Relaxed point defects in Zn4BeS5 (I-4m2)

Each is one defect in a periodic cell, named by the atoms that it adds and removes. Nearby atoms may have rearranged, and its site needn't be the most stable one. Unless it was free, the lattice is the bulk crystal's, which may come from another functional.

One S vacancy (Be9S44Zn36, charge +2), relaxed in r2SCAN:
89
Lattice="11.1786 0 0 0 11.1786 0 5.5893 5.5893 13.3127" pbc="T T T"
Be 7.45 0.003 -0.001
S 3.737 1.864 1.115
S 7.446 1.864 1.117
S 11.18 1.862 1.11
S 3.74 5.59 1.102
S 7.441 5.591 1.102
S 11.179 5.59 1.114
S 3.741 9.314 1.103
S 7.44 9.313 1.102
S 11.179 9.316 1.12
Zn 1.863 1.859 2.455
Zn 5.591 1.865 2.509
Zn 9.322 1.858 2.457
Zn 1.886 5.616 2.464
Zn 5.591 5.59 2.505
Zn 9.294 5.617 2.463
Zn 1.889 9.29 2.469
Zn 5.593 9.314 2.506
Zn 9.291 9.293 2.468
S 1.908 3.719 3.861
S 5.591 3.726 3.894
S 9.277 3.721 3.864
S 1.853 7.452 3.898
S 5.588 7.452 3.883
S 9.322 7.453 3.897
S 1.908 11.184 3.865
S 5.591 11.181 3.891
S 9.279 11.184 3.87
Zn 11.183 4.162 4.934
Zn 11.186 10.731 4.935
Zn 3.753 3.773 5.278
Zn 7.432 3.774 5.278
Zn 11.175 7.447 5.29
Zn 3.734 7.456 5.256
Zn 7.442 7.455 5.257
Zn 3.753 11.132 5.276
Zn 7.431 11.136 5.278
S 3.704 13.039 6.618
S 7.474 13.043 6.623
S 3.738 5.605 6.654
S 7.439 5.604 6.653
S 11.177 5.56 6.686
S 3.737 9.305 6.656
S 7.44 9.306 6.655
S 11.177 9.335 6.687
Zn 9.267 5.61 8.032
Zn 13.086 5.606 8.034
Zn 9.269 9.294 8.034
Zn 13.085 9.297 8.034
Zn 5.585 13.043 8.015
Zn 5.589 5.593 8.052
Zn 5.589 9.303 8.05
Zn 8.866 13.044 8.377
Zn 13.486 13.042 8.369
S 5.592 7.449 9.424
S 9.318 7.45 9.416
S 13.038 7.451 9.413
S 9.327 11.142 9.44
S 13.03 11.144 9.444
S 5.59 11.187 9.406
S 5.589 14.893 9.412
S 9.327 14.944 9.442
S 13.029 14.94 9.446
Zn 7.45 7.453 10.806
Zn 11.181 7.454 10.803
Zn 14.907 7.453 10.802
Zn 7.429 11.155 10.832
Zn 14.931 11.154 10.835
Zn 7.43 14.926 10.833
Zn 14.928 14.929 10.839
Zn 11.177 11.184 10.857
Zn 11.178 14.903 10.858
S 7.45 5.598 12.203
S 11.179 5.6 12.196
S 14.906 5.603 12.205
S 7.45 9.306 12.204
S 11.179 9.306 12.195
S 14.906 9.303 12.204
S 7.451 13.041 12.186
S 11.179 13.043 12.201
S 14.905 13.041 12.186
Be 9.317 5.592 13.311
Be 5.589 9.316 13.31
Be 9.317 9.313 13.309
Be 13.039 9.312 13.311
Be 5.59 13.044 13.308
Be 9.312 13.041 13.309
Be 13.044 13.041 13.309
Be 5.59 16.765 13.311

One S vacancy (Be9S44Zn36, charge -2), relaxed in r2SCAN:
89
Lattice="11.1786 0 0 0 11.1786 0 5.5893 5.5893 13.3127" pbc="T T T"
Be 0.001 0.012 0.005
Be 7.448 0.003 0.003
Be 11.182 3.709 0.011
S 3.738 1.863 1.111
S 7.441 1.865 1.113
S 11.177 1.859 1.133
S 3.735 5.592 1.113
S 7.441 5.594 1.115
S 11.182 5.595 1.11
S 3.731 9.313 1.117
S 7.443 9.313 1.119
S 11.182 9.314 1.115
Zn 1.891 1.863 2.528
Zn 5.587 1.863 2.535
Zn 9.285 1.865 2.533
Zn 1.867 5.595 2.521
Zn 5.586 5.566 2.536
Zn 9.314 5.602 2.514
Zn 1.863 9.322 2.532
Zn 5.584 9.345 2.535
Zn 9.316 9.318 2.523
S 1.884 3.744 3.863
S 5.588 3.711 3.939
S 9.287 3.752 3.859
S 1.849 7.454 3.906
S 5.587 7.456 3.889
S 9.327 7.456 3.905
S 1.879 11.172 3.874
S 5.59 11.195 3.94
S 9.294 11.166 3.873
Zn 11.171 3.09 5.22
Zn 3.685 3.67 5.311
Zn 7.492 3.67 5.317
Zn 3.719 7.448 5.277
Zn 7.457 7.448 5.278
Zn 3.689 11.231 5.312
Zn 7.49 11.235 5.319
Zn 11.173 11.856 5.251
Zn 11.176 7.458 5.359
S 11.18 5.421 6.556
S 11.181 9.485 6.567
S 3.718 5.587 6.656
S 7.459 5.587 6.659
S 3.725 9.314 6.655
S 7.454 9.312 6.655
S 3.549 13.037 6.745
S 7.627 13.043 6.747
Zn 5.588 13.034 7.943
Zn 9.38 5.546 7.998
Zn 5.587 5.584 8.028
Zn 12.979 5.551 8
Zn 5.589 9.321 8.028
Zn 9.374 9.353 7.996
Zn 12.986 9.35 7.999
Zn 9.979 13.03 8.061
Zn 12.396 13.03 8.068
S 9.331 7.45 9.367
S 13.025 7.449 9.373
S 5.592 7.452 9.415
S 5.589 11.191 9.404
S 9.3 11.156 9.443
S 13.066 11.153 9.448
S 5.594 14.887 9.394
S 9.3 14.914 9.434
S 13.061 14.92 9.442
Zn 7.479 7.45 10.771
Zn 11.177 7.448 10.775
Zn 14.882 7.45 10.771
Zn 11.18 11.146 10.773
Zn 7.451 11.176 10.784
Zn 14.913 11.175 10.794
Zn 7.453 14.905 10.777
Zn 11.177 14.933 10.769
Zn 14.915 14.906 10.782
S 7.453 5.595 12.192
S 11.182 5.597 12.198
S 14.905 5.597 12.194
S 7.451 9.305 12.193
S 11.18 9.299 12.197
S 14.91 9.302 12.198
S 7.456 13.042 12.191
S 11.179 13.043 12.166
S 14.903 13.043 12.195
Be 9.322 5.592 13.311
Be 9.321 9.311 13.309
Be 13.037 9.312 13.311
Be 5.592 13.045 13.304
Be 9.335 13.042 13.299
Be 13.021 13.043 13.3

One S vacancy (Be9S44Zn36, charge +1, atomic moments summing to 0.4 μB), relaxed in r2SCAN:
89
Lattice="11.1786 0 0 0 11.1786 0 5.5893 5.5893 13.3127" pbc="T T T"
Be 7.452 0.002 -0.001
Be 3.724 7.453 0.003
Be 7.456 7.453 0.002
S 3.726 1.865 1.117
S 7.455 1.865 1.116
S 11.177 1.865 1.106
S 3.726 5.587 1.118
S 7.455 5.588 1.117
S 11.179 5.588 1.115
S 3.727 9.319 1.118
S 7.453 9.318 1.116
S 11.177 9.32 1.116
Zn 1.857 1.863 2.486
Zn 5.591 1.868 2.506
Zn 9.321 1.862 2.488
Zn 1.864 5.593 2.501
Zn 5.591 5.591 2.506
Zn 9.315 5.597 2.502
Zn 1.863 9.31 2.501
Zn 5.592 9.316 2.506
Zn 9.313 9.311 2.501
S 1.869 3.711 3.897
S 5.592 3.727 3.894
S 9.314 3.713 3.896
S 1.86 7.452 3.898
S 5.589 7.453 3.89
S 9.318 7.454 3.9
S 1.875 11.192 3.895
S 5.594 11.182 3.889
S 9.314 11.192 3.898
Zn 11.181 3.812 5.195
Zn 11.185 11.075 5.188
Zn 3.738 3.736 5.274
Zn 7.449 3.737 5.274
Zn 11.178 7.449 5.278
Zn 3.731 7.452 5.269
Zn 7.448 7.452 5.271
Zn 3.744 11.155 5.271
Zn 7.448 11.159 5.273
S 3.694 13.034 6.642
S 7.48 13.038 6.645
S 3.728 5.589 6.651
S 7.451 5.588 6.652
S 11.178 5.556 6.664
S 3.729 9.312 6.656
S 7.452 9.314 6.655
S 11.177 9.342 6.668
Zn 5.589 5.595 8.037
Zn 9.299 5.595 8.035
Zn 13.057 5.597 8.033
Zn 5.59 9.308 8.039
Zn 9.297 9.306 8.039
Zn 13.059 9.304 8.035
Zn 5.583 13.044 8.029
Zn 9.219 13.047 8.119
Zn 13.138 13.041 8.122
S 9.319 7.449 9.416
S 13.039 7.45 9.416
S 5.591 7.451 9.419
S 5.59 11.183 9.406
S 9.328 11.177 9.41
S 13.024 11.172 9.411
S 5.588 14.903 9.41
S 9.327 14.912 9.415
S 13.023 14.912 9.412
Zn 7.452 7.455 10.802
Zn 11.181 7.455 10.805
Zn 14.907 7.454 10.801
Zn 7.444 11.177 10.804
Zn 11.176 11.181 10.819
Zn 14.911 11.176 10.801
Zn 7.441 14.908 10.807
Zn 11.178 14.904 10.821
Zn 14.908 14.908 10.805
S 7.454 5.591 12.19
S 11.18 5.591 12.193
S 14.901 5.591 12.189
S 7.454 9.318 12.19
S 11.179 9.317 12.193
S 14.902 9.317 12.189
S 7.455 13.042 12.19
S 11.18 13.043 12.197
S 14.903 13.041 12.187
Be 5.589 5.588 13.302
Be 9.316 5.591 13.31
Be 5.589 9.32 13.301
Be 9.315 9.316 13.309
Be 13.042 9.317 13.31
Be 5.589 13.043 13.309

One S vacancy (Be9S44Zn36, charge -1, atomic moments summing to 0.6 μB), relaxed in r2SCAN:
89
Lattice="11.1786 0 0 0 11.1786 0 5.5893 5.5893 13.3127" pbc="T T T"
Be 7.455 3.728 -0.001
Be 3.729 7.451 0.01
Be 7.45 7.451 0.014
Be 7.453 11.174 0.004
S 3.727 1.863 1.112
S 7.451 1.864 1.113
S 11.179 1.862 1.103
S 3.72 5.582 1.138
S 7.46 5.583 1.143
S 11.182 5.586 1.116
S 3.72 9.321 1.138
S 7.459 9.319 1.145
S 11.183 9.319 1.121
Zn 1.874 1.865 2.515
Zn 5.588 1.863 2.521
Zn 9.305 1.866 2.516
Zn 1.849 5.574 2.547
Zn 5.587 5.57 2.537
Zn 9.339 5.574 2.548
Zn 5.585 9.34 2.538
Zn 1.851 9.333 2.554
Zn 9.338 9.333 2.553
S 1.845 3.708 3.911
S 5.59 3.707 3.934
S 9.333 3.708 3.913
S 1.851 7.451 3.91
S 5.587 7.455 3.895
S 9.331 7.452 3.911
S 1.836 11.204 3.915
S 5.59 11.199 3.936
S 9.336 11.203 3.916
Zn 3.697 3.675 5.303
Zn 7.483 3.682 5.309
Zn 3.723 7.447 5.279
Zn 7.456 7.447 5.277
Zn 11.182 7.461 5.335
Zn 3.694 11.222 5.299
Zn 7.483 11.222 5.307
Zn 11.179 3.211 5.354
Zn 11.173 11.734 5.369
S 11.175 5.434 6.571
S 11.178 9.482 6.576
S 3.719 5.581 6.652
S 7.456 5.586 6.657
S 3.724 9.318 6.651
S 7.455 9.314 6.652
S 3.567 13.035 6.736
S 7.611 13.04 6.733
Zn 9.848 13.034 7.94
Zn 12.504 13.033 7.941
Zn 5.585 5.581 8.028
Zn 9.36 5.554 8.008
Zn 12.992 5.556 8.002
Zn 5.588 9.322 8.025
Zn 9.36 9.348 8.002
Zn 12.998 9.348 8
Zn 5.593 13.046 7.979
S 5.589 7.452 9.404
S 9.338 7.452 9.367
S 13.019 7.451 9.367
S 5.592 11.194 9.399
S 9.34 11.199 9.398
S 13.021 11.198 9.396
S 5.593 14.891 9.405
S 9.34 14.876 9.394
S 13.02 14.877 9.39
Zn 7.474 7.449 10.762
Zn 14.882 7.449 10.764
Zn 11.18 7.451 10.786
Zn 7.47 11.196 10.76
Zn 11.182 11.167 10.798
Zn 14.891 11.195 10.759
Zn 7.474 14.886 10.762
Zn 11.183 14.918 10.793
Zn 14.886 14.889 10.759
S 7.46 5.584 12.168
S 11.181 5.592 12.199
S 14.896 5.584 12.17
S 7.459 9.317 12.165
S 11.18 9.31 12.198
S 14.898 9.317 12.167
S 7.456 13.04 12.189
S 11.181 13.045 12.203
S 14.9 13.041 12.187
Be 5.589 5.589 13.295
Be 5.59 9.312 13.294
Be 9.313 9.316 13.309
Be 5.589 13.043 13.309
Be 9.315 16.765 13.311

One S vacancy (Be9S44Zn36, charge -3, atomic moments summing to 0.5 μB), relaxed in r2SCAN:
89
Lattice="11.1786 0 0 0 11.1786 0 5.5893 5.5893 13.3127" pbc="T T T"
Be 7.449 0.004 0.001
Be 11.177 0.015 0.022
Be 7.447 3.72 -0.001
Be 11.184 3.705 0.018
Be 0 7.453 -0.001
S 3.729 1.868 1.115
S 7.448 1.86 1.117
S 11.179 1.862 1.144
S 3.72 5.59 1.113
S 7.438 5.602 1.1
S 11.18 5.59 1.11
S 3.742 9.306 1.096
S 7.458 9.314 1.117
S 11.176 9.313 1.118
Zn 5.586 1.863 2.527
Zn 1.856 5.566 2.548
Zn 5.582 5.573 2.518
Zn 9.308 5.612 2.505
Zn 1.875 9.312 2.511
Zn 5.592 9.337 2.518
Zn 1.879 1.879 2.562
Zn 9.3 1.852 2.566
Zn 9.32 9.361 2.558
S 9.246 3.77 3.83
S 1.913 11.151 3.841
S 1.795 3.74 3.907
S 5.555 3.722 3.915
S 1.847 7.452 3.899
S 5.586 7.454 3.887
S 9.324 7.465 3.898
S 5.612 11.184 3.917
S 9.389 11.182 3.924
Zn 3.644 3.66 5.282
Zn 7.462 3.67 5.289
Zn 3.71 7.443 5.279
Zn 7.462 7.457 5.28
Zn 3.703 11.229 5.288
Zn 7.529 11.239 5.281
Zn 10.984 3.092 5.422
Zn 11.173 7.456 5.366
Zn 11.383 11.877 5.465
S 11.174 5.468 6.59
S 3.712 5.574 6.65
S 11.181 9.433 6.596
S 7.446 5.587 6.651
S 3.727 9.312 6.65
S 7.468 9.326 6.652
S 3.61 13.033 6.718
S 7.575 13.043 6.716
Zn 12.398 12.831 7.875
Zn 5.592 13.035 7.942
Zn 10.005 13.228 7.855
Zn 12.981 5.503 8.026
Zn 5.579 5.576 8.025
Zn 9.363 5.568 8.015
Zn 5.596 9.327 8.018
Zn 12.99 9.326 8.014
Zn 9.379 9.387 8.03
S 13.034 7.418 9.389
S 5.594 7.454 9.416
S 9.323 7.472 9.39
S 5.597 11.184 9.41
S 9.313 11.242 9.395
S 13.046 14.831 9.399
S 5.587 14.891 9.409
S 13.082 11.105 9.479
S 9.286 14.955 9.462
Zn 11.167 11.16 10.746
Zn 11.188 14.917 10.748
Zn 11.179 7.449 10.781
Zn 14.889 7.445 10.783
Zn 7.473 7.456 10.788
Zn 7.486 11.181 10.754
Zn 14.925 11.163 10.805
Zn 7.446 14.915 10.796
Zn 14.875 14.906 10.758
S 7.442 5.604 12.211
S 11.185 5.59 12.194
S 14.907 5.588 12.196
S 7.452 9.319 12.193
S 11.177 9.307 12.194
S 14.917 9.293 12.211
S 7.447 13.039 12.192
S 11.179 13.04 12.168
S 14.909 13.044 12.192
Be 9.322 5.595 13.31
Be 9.321 9.311 13.309
Be 9.33 13.038 13.287
Be 13.025 13.046 13.289

One Zn vacancy (Be9S45Zn35, charge -2), relaxed in r2SCAN:
89
Lattice="11.1786 0 0 0 11.1786 0 5.5893 5.5893 13.3127" pbc="T T T"
Be 3.729 3.718 0.004
Be 7.449 3.72 0.004
Be 11.178 3.715 0.01
Be 3.728 7.457 0.006
Be 7.45 7.457 0.007
Be 11.179 7.46 0.014
Be 3.728 11.179 0.008
Be 7.451 11.178 0.01
Be 11.178 11.179 0.023
S 3.723 1.867 1.12
S 7.458 1.867 1.118
S 11.176 1.87 1.117
S 3.72 5.587 1.122
S 7.46 5.588 1.124
S 11.179 5.586 1.121
S 3.722 9.313 1.114
S 7.457 9.311 1.118
S 11.178 9.31 1.115
Zn 5.592 1.844 2.517
Zn 1.855 5.593 2.542
Zn 5.589 5.588 2.515
Zn 9.327 5.594 2.545
Zn 5.587 9.337 2.512
Zn 1.858 1.787 2.563
Zn 9.319 1.781 2.567
Zn 1.859 9.397 2.559
Zn 9.319 9.39 2.563
S 1.855 3.723 3.888
S 5.587 3.726 3.895
S 9.323 3.721 3.89
S 1.855 7.464 3.887
S 5.583 7.455 3.892
S 9.323 7.461 3.898
S 1.776 11.178 3.931
S 5.585 11.177 3.91
S 9.4 11.173 3.935
Zn 3.632 11.177 5.214
Zn 7.54 11.183 5.214
Zn 11.181 3.631 5.333
Zn 3.705 3.707 5.276
Zn 7.471 3.705 5.275
Zn 3.703 7.476 5.274
Zn 7.464 7.471 5.273
Zn 11.184 7.537 5.334
S 11.18 5.584 6.639
S 11.173 9.4 6.61
S 11.178 12.95 6.615
S 3.724 5.592 6.653
S 7.453 5.589 6.654
S 3.718 9.326 6.663
S 7.459 9.325 6.656
S 3.719 13.03 6.66
S 7.46 13.033 6.661
Zn 5.587 5.591 8.033
Zn 9.335 5.588 8.035
Zn 13.023 5.595 8.036
Zn 5.592 9.325 8.004
Zn 9.392 9.307 7.979
Zn 12.955 9.314 7.978
Zn 5.589 13.035 8.005
Zn 9.396 13.045 7.983
Zn 12.96 13.042 7.983
S 5.591 7.459 9.417
S 9.311 7.454 9.424
S 13.047 7.46 9.424
S 5.591 11.18 9.415
S 9.305 11.176 9.408
S 13.05 11.176 9.415
S 5.591 14.899 9.418
S 9.311 14.901 9.424
S 13.049 14.902 9.421
Zn 7.455 7.454 10.803
Zn 11.181 7.453 10.797
Zn 14.903 7.452 10.802
Zn 7.463 11.181 10.785
Zn 11.174 11.182 10.764
Zn 14.899 11.179 10.787
Zn 7.454 14.905 10.801
Zn 11.183 14.902 10.791
Zn 14.903 14.903 10.801
S 7.449 5.589 12.197
S 11.18 5.587 12.194
S 14.905 5.588 12.196
S 7.454 9.321 12.193
S 11.179 9.324 12.187
S 14.903 9.319 12.193
S 7.452 13.038 12.195
S 11.179 13.035 12.19
S 14.904 13.038 12.196

One interstitial S atom (Be9S46Zn36, charge -2), loosely relaxed in r2SCAN:
91
Lattice="11.1786 0 0 0 11.1786 0 5.5893 5.5893 13.3127" pbc="T T T"
Be 3.718 7.45 0.017
Be 11.157 7.455 0.045
Be 7.536 7.451 0.181
S 7.328 5.153 0.87
S 7.319 9.755 0.855
S 3.688 1.866 1.107
S 7.4 1.866 1.055
S 11.153 1.867 1.114
S 3.703 5.575 1.123
S 11.177 5.568 1.137
S 3.704 9.327 1.118
S 11.174 9.345 1.132
S 8.093 7.456 2.092
Zn 5.694 5.572 2.41
Zn 5.691 9.32 2.412
Zn 1.834 1.866 2.51
Zn 5.568 1.861 2.486
Zn 9.259 1.864 2.47
Zn 1.854 5.611 2.535
Zn 1.852 9.3 2.533
Zn 9.257 9.291 2.501
Zn 9.309 5.665 2.571
S 1.848 3.725 3.904
S 5.559 3.72 3.88
S 9.304 3.727 3.878
S 5.613 7.447 3.909
S 1.851 11.184 3.901
S 5.559 11.177 3.875
S 9.304 11.175 3.875
S 1.94 7.456 3.952
S 9.693 7.439 4.411
Zn 7.431 3.716 5.234
Zn 7.589 7.45 5.222
Zn 7.43 11.188 5.227
Zn 3.723 3.728 5.274
Zn 11.155 3.735 5.276
Zn 3.819 7.451 5.285
Zn 3.724 11.182 5.271
Zn 11.159 11.156 5.269
Zn 11.481 7.439 5.633
S 7.449 5.557 6.627
S 7.451 9.35 6.619
S 7.432 13.038 6.641
S 3.75 5.573 6.678
S 3.751 9.334 6.67
S 3.711 13.042 6.666
S 11.163 13.033 6.661
S 11.289 5.471 6.809
S 11.285 9.419 6.798
Zn 9.306 5.537 7.987
Zn 5.629 5.552 8.02
Zn 5.63 9.347 8.009
Zn 9.305 9.368 7.981
Zn 5.581 13.04 8.037
Zn 9.29 13.042 8.032
Zn 13.141 5.516 8.144
Zn 13.138 9.381 8.13
Zn 13.025 13.041 8.052
S 5.619 7.453 9.34
S 9.218 7.454 9.274
S 13.056 7.453 9.403
S 5.582 11.184 9.421
S 9.301 11.195 9.423
S 5.583 14.892 9.426
S 9.302 14.887 9.425
S 13.049 11.226 9.495
S 13.052 14.85 9.505
Zn 11.065 7.455 10.604
Zn 14.965 7.459 10.726
Zn 7.443 7.45 10.77
Zn 7.44 11.195 10.806
Zn 7.442 14.884 10.809
Zn 11.151 11.211 10.856
Zn 14.92 11.196 10.857
Zn 11.153 14.875 10.862
Zn 14.922 14.889 10.866
S 11.041 5.679 12.042
S 11.043 9.231 12.042
S 14.919 5.647 12.126
S 14.916 9.267 12.127
S 7.418 5.595 12.169
S 7.416 9.308 12.168
S 7.438 13.039 12.214
S 14.94 13.04 12.226
S 11.17 13.041 12.264
Be 12.916 5.802 13.124
Be 12.914 9.114 13.131
Be 9.277 5.596 13.282
Be 16.736 5.594 13.302
Be 9.278 9.313 13.279
Be 16.732 9.318 13.305

One interstitial S atom (Be9S46Zn36, charge -1, atomic moments summing to 0.7 μB), loosely relaxed in r2SCAN:
91
Lattice="11.1786 0 0 0 11.1786 0 5.5893 5.5893 13.3127" pbc="T T T"
Be 3.722 7.45 0.021
Be 11.148 7.452 0.011
S 7.322 5.109 1.043
S 3.714 1.865 1.114
S 7.437 1.865 1.097
S 11.167 1.864 1.12
S 3.699 5.58 1.121
S 11.158 5.578 1.119
S 3.703 9.323 1.117
S 11.157 9.324 1.121
S 7.328 9.795 1.058
S 8.016 7.439 1.796
Zn 1.853 1.863 2.511
Zn 5.583 1.866 2.505
Zn 9.293 1.867 2.505
Zn 5.599 5.544 2.491
Zn 1.836 5.602 2.518
Zn 1.84 9.308 2.516
Zn 9.289 9.258 2.546
Zn 5.596 9.361 2.496
Zn 9.307 5.656 2.56
S 1.846 3.726 3.897
S 5.558 3.704 3.925
S 9.306 3.736 3.896
S 1.915 7.456 3.923
S 5.616 7.452 3.899
S 1.849 11.18 3.898
S 5.558 11.205 3.925
S 9.31 11.177 3.897
S 9.57 7.462 4.24
Zn 3.705 3.717 5.288
Zn 7.442 3.721 5.266
Zn 11.162 3.733 5.278
Zn 3.792 7.452 5.274
Zn 7.532 7.453 5.261
Zn 3.707 11.186 5.287
Zn 7.444 11.196 5.263
Zn 11.165 11.181 5.278
Zn 11.384 7.457 5.511
S 7.461 5.573 6.643
S 7.46 9.339 6.638
S 11.246 5.523 6.748
S 3.738 5.582 6.664
S 3.741 9.322 6.664
S 11.248 9.389 6.75
S 3.706 13.039 6.679
S 7.446 13.045 6.663
S 11.171 13.045 6.665
Zn 5.615 5.572 8.012
Zn 9.316 5.552 8.018
Zn 5.617 9.331 8.01
Zn 9.314 9.347 8.011
Zn 5.583 13.044 8.037
Zn 9.307 13.045 8.041
Zn 13.099 5.555 8.094
Zn 13.104 9.345 8.091
Zn 13.026 13.042 8.053
S 9.254 7.451 9.333
S 5.619 7.452 9.362
S 13.049 7.451 9.413
S 5.607 11.176 9.407
S 9.311 11.19 9.424
S 5.603 14.907 9.411
S 9.312 14.892 9.433
S 13.047 11.2 9.456
S 13.042 14.881 9.459
Zn 11.103 7.45 10.681
Zn 14.953 7.451 10.737
Zn 7.446 7.449 10.789
Zn 7.453 11.183 10.808
Zn 11.171 11.177 10.824
Zn 14.928 11.161 10.793
Zn 7.449 14.894 10.812
Zn 11.173 14.903 10.833
Zn 14.922 14.921 10.797
S 11.113 5.649 12.111
S 14.923 5.629 12.142
S 11.112 9.253 12.105
S 14.924 9.275 12.139
S 14.938 13.039 12.124
S 7.433 5.593 12.185
S 7.434 9.308 12.183
S 7.446 13.038 12.207
S 11.188 13.038 12.224
Be 13.007 5.792 13.195
Be 13.01 9.109 13.185
Be 13.093 13.022 13.237
Be 9.299 5.598 13.295
Be 16.748 5.593 13.31
Be 9.299 9.308 13.292
Be 16.749 9.309 13.308

One interstitial Zn atom (Be9S45Zn37, charge +2), loosely relaxed in r2SCAN:
91
Lattice="11.1786 0 0 0 11.1786 0 5.5893 5.5893 13.3127" pbc="T T T"
S 3.727 1.869 1.101
S 7.44 1.862 1.113
S 11.193 1.862 1.113
S 3.724 5.582 1.101
S 7.438 5.589 1.115
S 11.192 5.589 1.11
S 3.725 9.315 1.099
S 7.426 9.315 1.099
S 11.201 9.316 1.096
Zn 9.317 1.974 2.416
Zn 9.317 5.473 2.413
Zn 9.315 9.313 2.36
Zn 1.885 1.882 2.496
Zn 5.571 1.88 2.496
Zn 1.881 5.574 2.496
Zn 5.566 5.573 2.497
Zn 1.878 9.317 2.484
Zn 5.569 9.316 2.486
S 1.866 3.729 3.89
S 5.582 3.727 3.89
S 9.314 3.725 3.912
S 9.317 7.444 3.91
S 1.894 7.455 3.862
S 5.553 7.453 3.865
S 1.895 11.178 3.861
S 5.557 11.177 3.863
S 9.315 11.179 3.909
Zn 3.725 3.727 5.274
Zn 7.425 3.726 5.27
Zn 11.202 3.727 5.271
Zn 7.314 7.313 5.273
Zn 11.318 7.314 5.276
Zn 3.722 7.433 5.279
Zn 9.315 9.313 5.277
Zn 3.727 11.202 5.277
Zn 7.313 11.311 5.276
Zn 11.318 11.312 5.277
S 3.726 9.318 6.635
S 7.447 9.313 6.645
S 11.185 9.314 6.646
S 3.724 5.588 6.652
S 7.448 5.557 6.685
S 11.18 5.557 6.687
S 3.727 13.044 6.653
S 7.447 13.071 6.683
S 11.181 13.072 6.686
Zn 5.565 5.569 8.049
Zn 5.567 13.061 8.049
Zn 9.315 5.568 8.059
Zn 13.062 5.574 8.051
Zn 5.467 9.314 8.136
Zn 13.162 9.313 8.134
Zn 9.313 13.062 8.056
Zn 13.064 13.065 8.05
Zn 9.316 9.319 8.198
S 5.594 7.437 9.42
S 9.315 7.423 9.434
S 13.037 7.439 9.422
S 5.591 11.192 9.418
S 9.315 11.211 9.436
S 13.036 11.194 9.415
S 5.585 14.904 9.432
S 9.315 14.903 9.435
S 13.043 14.908 9.432
Zn 7.448 7.448 10.818
Zn 11.183 7.447 10.817
Zn 14.905 7.445 10.812
Zn 7.445 11.178 10.815
Zn 11.184 11.179 10.816
Zn 14.901 11.184 10.808
Zn 7.446 14.906 10.809
Zn 11.183 14.903 10.811
Zn 14.903 14.905 10.809
S 7.45 5.59 12.194
S 11.18 5.589 12.194
S 14.903 5.589 12.199
S 7.45 9.314 12.186
S 11.181 9.313 12.186
S 14.903 9.315 12.189
S 7.45 13.039 12.191
S 11.181 13.039 12.193
S 14.903 13.04 12.197
Be 5.592 5.594 13.292
Be 9.315 5.593 13.303
Be 13.036 5.594 13.294
Be 5.594 9.314 13.292
Be 9.315 9.315 13.298
Be 13.034 9.315 13.293
Be 5.592 13.035 13.291
Be 9.314 13.036 13.302
Be 13.037 13.034 13.294

One interstitial Be atom (Be10S45Zn36, charge +2), relaxed in r2SCAN:
91
Lattice="11.1786 0 0 0 11.1786 0 5.5893 5.5893 13.3127" pbc="T T T"
Be 3.727 0.031 0.007
Be 7.369 0.08 0.003
Be 0.084 7.372 0
Be 3.727 7.424 0.009
Be 7.369 7.371 -0.001
S 3.73 1.87 1.119
S 7.45 1.878 1.115
S 11.18 1.878 1.116
S 3.727 5.584 1.118
S 7.45 5.578 1.117
S 11.178 5.577 1.114
S 3.725 9.318 1.105
S 7.51 9.318 1.108
S 11.119 9.316 1.106
Zn 1.877 1.877 2.511
Zn 5.582 1.876 2.515
Zn 9.312 1.88 2.507
Zn 1.874 5.576 2.509
Zn 5.579 5.573 2.512
Zn 9.314 5.576 2.508
Zn 1.982 9.313 2.613
Zn 5.461 9.314 2.621
Zn 9.318 9.316 2.719
S 1.861 3.729 3.89
S 5.589 3.727 3.895
S 9.315 3.729 3.884
S 1.855 7.438 3.893
S 5.596 7.437 3.894
S 9.311 7.412 3.923
S 1.855 11.19 3.891
S 5.596 11.19 3.896
S 9.314 11.22 3.923
Zn 3.723 3.729 5.269
Zn 7.456 3.729 5.271
Zn 11.175 3.73 5.269
Zn 3.726 7.446 5.282
Zn 7.443 7.448 5.305
Zn 11.183 7.446 5.298
Zn 3.724 11.188 5.286
Zn 7.445 11.185 5.307
Zn 11.186 11.184 5.304
S 3.725 5.589 6.652
S 7.462 5.583 6.654
S 11.168 5.585 6.653
S 3.725 9.317 6.654
S 7.455 9.317 6.656
S 11.176 9.314 6.654
S 3.727 13.046 6.653
S 7.463 13.051 6.654
S 11.169 13.05 6.653
Zn 5.596 5.592 8.001
Zn 9.316 5.592 8.042
Zn 13.032 5.592 8.002
Zn 5.595 9.316 8.022
Zn 9.316 9.314 8.039
Zn 13.034 9.318 8.025
Zn 5.598 13.038 7.999
Zn 9.318 13.044 8.042
Zn 13.034 13.039 8.002
S 5.614 7.442 9.411
S 13.023 7.442 9.413
S 9.316 7.453 9.417
S 5.609 11.19 9.413
S 9.315 11.178 9.415
S 13.025 11.191 9.417
S 5.64 14.903 9.388
S 9.316 14.906 9.42
S 12.996 14.905 9.392
Zn 14.909 14.912 10.585
Zn 14.909 7.583 10.676
Zn 14.909 11.061 10.69
Zn 7.473 7.465 10.802
Zn 11.162 7.46 10.801
Zn 7.471 11.172 10.799
Zn 11.159 11.17 10.8
Zn 7.475 14.904 10.804
Zn 11.157 14.906 10.803
S 14.904 5.534 12.202
S 7.464 5.592 12.194
S 11.168 5.59 12.196
S 7.458 9.318 12.192
S 11.174 9.315 12.19
S 14.903 9.315 12.198
S 7.464 13.041 12.196
S 11.167 13.042 12.195
S 14.903 13.104 12.198
Be 5.673 5.675 13.311
Be 5.618 9.317 13.299
Be 9.316 9.316 13.31
Be 13.011 9.317 13.3
Be 14.902 14.912 13.303
